Relaxed point defects in BaTeAgF (P4/mmm)

Each is one defect in a periodic cell, named by the atoms that it adds and removes. Nearby atoms may have rearranged, and its site needn't be the most stable one. Unless it was free, the lattice is the bulk crystal's, which may come from another functional.

One interstitial H atom (Ag20Ba20F20HTe20, charge +1), loosely relaxed in r2SCAN+rVV10:
81
Lattice="-4.4327 -8.8655 0 -8.8655 4.4327 0 4.4327 0 -20.352" pbc="T T T"
Ba -8.806 -4.418 -20.229
Ba -4.487 -4.371 -20.204
Ba 0.083 -4.357 -20.194
Ba -0.015 0.004 -20.235
Te -2.195 -6.601 -18.598
Te -2.217 -2.175 -18.477
Te 2.259 -2.185 -18.469
Te -2.21 2.226 -18.465
Te -6.621 -2.168 -18.449
Ag -4.379 -6.626 -16.661
Ag -0.02 -6.628 -16.654
Ag -2.203 -4.43 -16.661
Ag 2.232 0.08 -16.671
Ag -6.633 -4.409 -16.629
Ag -4.411 -2.185 -16.595
Ag 0.015 -2.2 -16.636
Ag -2.216 0.013 -16.602
Ag -6.616 0.05 -16.599
Ag -4.399 2.217 -16.593
Te -8.861 -4.399 -14.852
Te 0.005 -4.424 -14.852
Te 0.035 0.026 -14.858
Te -4.405 -4.428 -14.847
Te -4.415 0.014 -14.793
Ba -2.201 -6.637 -13.178
Ba -6.633 -2.206 -13.19
Ba -2.195 -2.201 -13.187
Ba -6.636 2.236 -13.188
Ba -2.197 2.234 -13.19
F -4.419 -6.64 -11.706
F -6.637 -4.419 -11.715
F -2.206 -4.417 -11.712
F -8.847 -2.214 -11.709
F -4.415 -2.212 -11.71
F 0.017 -2.2 -11.71
F -6.635 0.014 -11.721
F -2.194 0.018 -11.713
F 2.23 0.014 -11.706
F -4.417 2.232 -11.712
Ba -8.85 -4.432 -10.202
Ba -4.426 -4.429 -10.208
Ba -8.849 0.005 -10.224
Ba -4.415 0.01 -10.217
Ba 0.014 0.014 -10.201
F -4.428 -6.639 -8.679
F -11.067 -4.431 -8.686
F -6.638 -4.443 -8.675
F -2.198 -4.433 -8.7
F -8.854 -2.205 -8.697
F -4.421 -2.21 -8.697
F 0.015 -2.219 -8.702
F -6.637 -0.005 -8.699
F -2.204 0.009 -8.679
F -4.414 2.214 -8.685
Ba -2.198 -2.222 -7.256
Ba -6.64 -6.653 -7.191
Ba -2.199 -6.637 -7.233
Ba -6.641 -2.214 -7.24
Ba -6.64 2.205 -7.236
Te -8.906 -4.419 -5.55
Te 0.07 -0.003 -5.552
Te -4.375 -4.428 -5.539
Te -8.85 -0.006 -5.506
Te -4.47 -0.006 -5.532
Ag -6.664 -4.112 -3.968
Ag -2.182 -0.513 -4.047
Ag -4.303 -6.642 -3.791
Ag -4.524 2.242 -3.784
Ag -11.074 -4.403 -3.657
Ag -2.188 -4.344 -3.657
Ag -8.908 -2.185 -3.687
Ag -4.453 -2.245 -3.682
Ag -8.741 2.167 -3.696
Ag -6.64 -0.034 -3.648
Te -6.628 -6.863 -2.088
Te -6.64 -2.3 -1.805
Te -11.096 -2.161 -1.822
Te -2.19 -2.11 -1.8
Te -6.601 2.228 -1.813
H -6.614 -5.227 -1.557
Ba -8.837 0.036 -0.01

One interstitial H atom (Ag20Ba20F20HTe20, charge -1), relaxed in r2SCAN+rVV10:
81
Lattice="-4.4327 -8.8655 0 -8.8655 4.4327 0 4.4327 0 -20.352" pbc="T T T"
Ba 0.004 -0.003 -20.346
Te -2.218 -6.638 -18.503
Te -6.65 -2.218 -18.534
Te -2.215 -2.233 -18.49
Te 2.229 -2.217 -18.502
Te -2.232 2.209 -18.502
Ag 0.01 -6.648 -16.658
Ag -6.652 -4.424 -16.664
Ag -4.449 -2.219 -16.652
Ag -6.644 -0.014 -16.662
Ag 2.261 0.002 -16.651
Ag -4.436 -6.613 -16.646
Ag -2.216 -4.438 -16.602
Ag 0.008 -2.265 -16.641
Ag -2.259 -0.007 -16.645
Ag -4.435 2.212 -16.602
Te 0.003 -0.003 -14.894
Te 0.033 -4.464 -14.826
Te -8.839 -4.408 -14.83
Te -4.462 -4.414 -14.83
Te -4.456 -0.03 -14.823
Ba -2.272 -6.635 -13.199
Ba -2.155 -2.235 -13.202
Ba -2.231 2.154 -13.199
Ba -6.631 2.275 -13.197
Ba -6.648 -2.218 -12.915
F -6.643 -4.595 -11.755
F -4.271 -2.221 -11.753
F -6.651 0.158 -11.755
F -4.448 -6.658 -11.696
F -2.214 -4.434 -11.7
F -9.022 -2.217 -11.748
F 0.018 -2.214 -11.696
F -2.214 -0.022 -11.7
F 2.217 0.017 -11.697
F -4.43 2.214 -11.694
Ba -8.801 -4.383 -10.184
Ba -4.48 -4.377 -10.185
H -6.646 -2.22 -10.185
Ba -8.812 -0.059 -10.184
Ba -4.492 -0.056 -10.186
Ba 0.002 -0.002 -10.184
F -4.448 -6.655 -8.672
F -11.08 -4.414 -8.67
F -2.213 -4.435 -8.669
F 0.02 -2.213 -8.672
F -2.214 -0.023 -8.67
F -4.43 2.214 -8.675
F -6.643 -4.595 -8.611
F -9.021 -2.216 -8.616
F -4.271 -2.22 -8.616
F -6.648 0.158 -8.613
Ba -6.646 -2.218 -7.45
Ba -6.663 -6.713 -7.168
Ba -2.273 -6.633 -7.166
Ba -2.154 -2.236 -7.166
Ba -6.629 2.276 -7.169
Te -8.838 -4.406 -5.543
Te -4.459 -4.406 -5.539
Te -8.833 -0.024 -5.537
Te -4.454 -0.028 -5.537
Te 0.001 -0.002 -5.472
Ag -2.211 -4.433 -3.762
Ag -4.428 2.217 -3.766
Ag -4.438 -6.609 -3.726
Ag -11.036 -4.432 -3.725
Ag -6.65 -4.421 -3.706
Ag -8.847 -2.216 -3.713
Ag -4.439 -2.22 -3.708
Ag -6.641 -0.012 -3.702
Ag -2.254 -0.004 -3.716
Ag -8.855 2.172 -3.722
Te -6.658 -6.652 -1.865
Te -11.081 -2.206 -1.879
Te -2.207 -2.23 -1.866
Te -6.627 2.219 -1.865
Te -6.644 -2.217 -1.831
Ba -8.865 -4.434 -0.002
Ba -4.431 -4.434 -0.01
Ba -8.86 -0.003 -0.011
Ba 0.001 -0.001 -0.021

One interstitial H atom (Ag20Ba20F20HTe20, atomic moments summing to 0.5 μB), relaxed in r2SCAN+rVV10:
81
Lattice="-4.4327 -8.8655 0 -8.8655 4.4327 0 4.4327 0 -20.352" pbc="T T T"
Ba -8.829 -4.421 -20.32
Ba -4.445 -4.413 -20.307
Ba 0.047 -4.411 -20.311
Te -2.208 -6.68 -18.526
Te -6.633 -2.2 -18.482
Te -2.2 -2.192 -18.513
Te 2.24 -2.2 -18.497
Te -2.209 2.204 -18.494
Ag -4.409 -6.651 -16.656
Ag -0.007 -6.645 -16.659
Ag -6.637 -4.434 -16.658
Ag -2.203 -4.442 -16.696
Ag 0.013 -2.203 -16.656
Ag 2.229 0.026 -16.661
Ag -4.402 -2.205 -16.65
Ag -6.631 0.026 -16.649
Ag -2.201 -0.014 -16.645
Ag -4.419 2.223 -16.642
Te -4.405 -4.428 -14.851
Te 0.009 -4.426 -14.853
Te -8.85 -4.423 -14.837
Te -4.415 0.009 -14.83
Te 0.021 0.005 -14.833
Ba -2.2 -6.638 -13.201
Ba -6.633 -2.209 -13.207
Ba -2.201 -2.207 -13.203
Ba -6.635 2.225 -13.205
Ba -2.198 2.228 -13.205
F -4.416 -6.636 -11.705
F -6.632 -4.422 -11.71
F -2.202 -4.422 -11.708
F -8.849 -2.208 -11.706
F -4.418 -2.21 -11.706
F 0.015 -2.208 -11.706
F -6.636 0.008 -11.713
F -2.201 0.011 -11.71
F 2.233 0.009 -11.71
F -4.417 2.226 -11.707
Ba -8.848 -4.425 -10.205
Ba -4.418 -4.422 -10.201
Ba -8.848 0.011 -10.209
Ba -4.417 0.01 -10.209
Ba 0.016 0.013 -10.209
F -4.417 -6.639 -8.698
F -11.066 -4.422 -8.698
F -6.634 -4.425 -8.691
F -2.196 -4.416 -8.698
F -8.846 -2.203 -8.701
F -4.416 -2.201 -8.697
F 0.016 -2.201 -8.7
F -6.633 0.011 -8.696
F -2.199 0.013 -8.695
F -4.418 2.224 -8.699
Ba -6.635 -6.643 -7.199
Ba -2.196 -6.635 -7.21
Ba -6.633 -2.205 -7.2
Ba -2.197 -2.197 -7.205
Ba -6.637 2.227 -7.206
Te -8.864 -4.413 -5.579
Te -4.405 -4.409 -5.586
Te -8.849 0.014 -5.557
Te -4.435 0.017 -5.541
Te 0.024 0.022 -5.545
Ag -6.63 -4.404 -3.793
Ag -2.205 -0.174 -3.819
Ag -4.364 -6.598 -3.748
Ag -11.054 -4.412 -3.707
Ag -2.198 -4.408 -3.721
Ag -8.856 -2.213 -3.736
Ag -4.405 -2.244 -3.726
Ag -6.648 0.008 -3.69
Ag -8.829 2.203 -3.731
Ag -4.48 2.255 -3.741
Te -6.632 -6.73 -1.974
Te -11.06 -2.198 -1.858
Te -6.629 -2.212 -1.906
Te -2.185 -2.193 -1.843
Te -6.64 2.238 -1.842
H -6.629 -5.076 -0.767
Ba -8.844 -0.005 -0.012
Ba -4.43 -0.003 -0.041
